Relaxed surfaces of HfTi2N2 (Immm)

Miller indices refer to the conventional cell with roughly a = 3.1 Å, b = 4.1 Å, c = 9.6 Å. A slab's termination, or an adsorbate's site, needn't be the most stable one. Unless it was free, the lattice is the bulk crystal's, which may come from another functional.

A (103) slab (4 Hf, 8 N and 8 Ti atoms), relaxed in r2SCAN:
20
Lattice="4.1069 0 0 -2.0535 6.7045 0 0 0 21.9979" pbc="T T F"
N 0 0.035 7.581
Ti 0 2.08 7.632
N 2.053 2.291 7.58
Hf 2.053 4.527 7.728
Ti 2.053 0.227 7.842
Ti 0 0.002 9.751
N 2.053 4.581 9.848
N 2.053 0.125 9.909
Hf 2.053 2.349 9.899
Ti 0 4.719 10.024
Ti 2.053 4.522 11.974
Hf 2.053 0.188 12.099
N 2.053 2.412 12.089
Ti 0 2.535 12.247
N 0 4.661 12.15
Ti 2.053 2.31 14.156
Hf 0 4.714 14.27
N 2.053 0.246 14.418
Ti 0 0.456 14.366
N 0 2.502 14.417

A (103) slab with H added as an adsorbate (1 H, 8 Hf, 16 N and 16 Ti atoms), relaxed in r2SCAN with the first 20 atoms held:
41
Lattice="2.0535 6.7045 0 -8.2138 0 0 0 0 21.9979" pbc="T T F"
N -4.107 0.035 6.331
N 0 0.035 6.331
N -6.16 2.291 6.33
N -2.053 2.291 6.33
Ti -4.107 2.08 6.382
Ti 0 2.08 6.382
Hf -6.16 4.527 6.478
Hf -2.053 4.527 6.478
Ti -6.16 0.227 6.592
Ti -2.053 0.227 6.592
Ti -4.107 0.002 8.501
Ti 0 0.002 8.501
Hf -6.16 2.349 8.649
Hf -2.053 2.349 8.649
N -6.16 4.581 8.598
N -2.053 4.581 8.598
N -6.16 0.125 8.659
N -2.053 0.125 8.659
Ti -4.107 4.719 8.774
Ti 0 4.719 8.774
Ti -6.16 4.498 10.694
Ti -2.053 4.539 10.726
Hf -6.244 0.174 10.844
N -6.162 2.391 10.825
Hf -1.972 0.192 10.851
N -2.049 2.425 10.862
N -4.116 4.649 10.92
N 0.01 4.667 10.927
Ti -4.097 2.53 10.991
Ti -0.008 2.555 11.01
Ti -6.15 2.268 12.865
Ti -2.062 2.328 12.922
Hf -4.325 4.718 13.041
N -6.16 0.231 13.147
Ti -4.103 0.403 13.082
N -4.122 2.473 13.147
Hf 0.231 4.743 13.051
N -2.049 0.286 13.152
Ti 0.002 0.49 13.197
N 0.019 2.537 13.171
H -6.169 5.4 14.037

A (103) slab with H added as an adsorbate (1 H, 8 Hf, 16 N and 16 Ti atoms), relaxed in r2SCAN with the first 20 atoms held:
41
Lattice="2.0535 6.7045 0 -8.2138 0 0 0 0 21.9979" pbc="T T F"
N -4.107 0.035 6.331
N 0 0.035 6.331
N -6.16 2.291 6.33
N -2.053 2.291 6.33
Ti -4.107 2.08 6.382
Ti 0 2.08 6.382
Hf -6.16 4.527 6.478
Hf -2.053 4.527 6.478
Ti -6.16 0.227 6.592
Ti -2.053 0.227 6.592
Ti -4.107 0.002 8.501
Ti 0 0.002 8.501
Hf -6.16 2.349 8.649
Hf -2.053 2.349 8.649
N -6.16 4.581 8.598
N -2.053 4.581 8.598
N -6.16 0.125 8.659
N -2.053 0.125 8.659
Ti -4.107 4.719 8.774
Ti 0 4.719 8.774
Ti -6.16 4.509 10.695
Ti -2.054 4.524 10.722
Hf -6.176 0.184 10.848
Hf -2.039 0.189 10.849
N -6.16 2.404 10.839
N -2.053 2.418 10.854
N -4.113 4.657 10.915
N 0.007 4.662 10.914
Ti -4.105 2.534 10.997
Ti -0.002 2.541 10.998
Ti -6.152 2.301 12.919
Ti -2.063 2.319 12.914
Hf -4.266 4.695 13.041
Hf 0.159 4.709 13.04
Ti -4.107 0.427 13.116
Ti 0.002 0.487 13.118
N -6.169 0.228 13.167
N -2.045 0.257 13.168
N -4.102 2.465 13.159
N -0.005 2.501 13.151
H -6.155 4.137 13.812

A (103) slab with N added as an adsorbate (8 Hf, 17 N and 16 Ti atoms), relaxed in r2SCAN with the first 20 atoms held:
41
Lattice="2.0535 6.7045 0 -8.2138 0 0 0 0 21.9979" pbc="T T F"
N -4.107 0.035 6.331
N 0 0.035 6.331
N -6.16 2.291 6.33
N -2.053 2.291 6.33
Ti -4.107 2.08 6.382
Ti 0 2.08 6.382
Hf -6.16 4.527 6.478
Hf -2.053 4.527 6.478
Ti -6.16 0.227 6.592
Ti -2.053 0.227 6.592
Ti -4.107 0.002 8.501
Ti 0 0.002 8.501
Hf -6.16 2.349 8.649
Hf -2.053 2.349 8.649
N -6.16 4.581 8.598
N -2.053 4.581 8.598
N -6.16 0.125 8.659
N -2.053 0.125 8.659
Ti -4.107 4.719 8.774
Ti 0 4.719 8.774
Ti -6.158 4.499 10.7
Hf -6.308 0.184 10.831
Hf -1.908 0.203 10.844
N -6.163 2.392 10.841
Ti -2.052 4.555 10.784
N -2.048 2.437 10.865
N -4.117 4.636 10.9
N 0.017 4.665 10.91
Ti -4.11 2.498 10.955
Ti 0.009 2.544 10.989
Ti -6.119 2.258 12.902
Ti -2.073 2.406 12.914
Ti -4.093 0.273 12.98
Hf -4.133 4.709 13.013
Hf 0.031 4.712 13.029
N -6.198 0.224 13.139
N -4.123 2.45 13.113
N -2.056 4.707 13.112
N -2.029 0.267 13.157
Ti -0.023 0.48 13.157
N 0.032 2.509 13.157

A (011) slab (2 Hf, 4 N and 4 Ti atoms), relaxed in RPBE:
10
Lattice="3.1501 0 0 1.575 5.2812 0 0 0 21.1869" pbc="T T F"
Ti 3.15 4.398 7.616
N 1.575 3.088 7.932
Hf 3.15 1.69 8.649
N 1.575 0.135 9.314
Ti 1.575 4.12 9.904
Ti 1.575 0.774 11.283
N 1.575 4.759 11.873
Hf 3.15 3.204 12.538
N 1.575 1.806 13.255
Ti 3.15 0.496 13.571

A (011) slab with CO added as an adsorbate (1 C, 4 Hf, 8 N, 1 O and 8 Ti atoms), relaxed in RPBE with the first 10 atoms held:
22
Lattice="1.575 5.2812 0 -6.3002 0 0 0 0 21.1869" pbc="T T F"
Ti -3.15 4.398 6.366
Ti 0 4.398 6.366
N -4.725 3.088 6.682
N -1.575 3.088 6.682
Hf -3.15 1.69 7.399
Hf 0 1.69 7.399
N -4.725 0.135 8.064
N -1.575 0.135 8.064
Ti -4.725 4.12 8.654
Ti -1.575 4.12 8.654
Ti -1.585 0.772 9.987
Ti -4.703 0.729 10.068
N -4.742 4.763 10.64
N -1.553 4.736 10.672
Hf -3.17 3.162 11.15
Hf 0.04 3.298 11.437
N -1.595 1.799 11.847
N -4.702 1.784 12.02
Ti -3.05 0.507 12.401
Ti -0.135 0.509 12.425
C 0.159 4.664 13.348
O -0.934 3.976 13.585

A (011) slab with CO added as an adsorbate (1 C, 4 Hf, 8 N, 1 O and 8 Ti atoms), relaxed in RPBE with the first 10 atoms held:
22
Lattice="1.575 5.2812 0 -6.3002 0 0 0 0 21.1869" pbc="T T F"
Ti -3.15 4.398 6.366
Ti 0 4.398 6.366
N -4.725 3.088 6.682
N -1.575 3.088 6.682
Hf -3.15 1.69 7.399
Hf 0 1.69 7.399
N -4.725 0.135 8.064
N -1.575 0.135 8.064
Ti -4.725 4.12 8.654
Ti -1.575 4.12 8.654
Ti -4.714 0.76 9.989
Ti -1.591 0.741 10.066
N -4.715 4.749 10.633
N -1.585 4.751 10.683
Hf -0.008 3.145 11.113
Hf -3.149 3.31 11.439
N -4.727 1.839 11.89
N -1.571 1.74 11.959
Ti -3.247 0.522 12.401
Ti 0.141 0.51 12.422
C -3.302 4.677 13.352
O -2.166 4.05 13.591
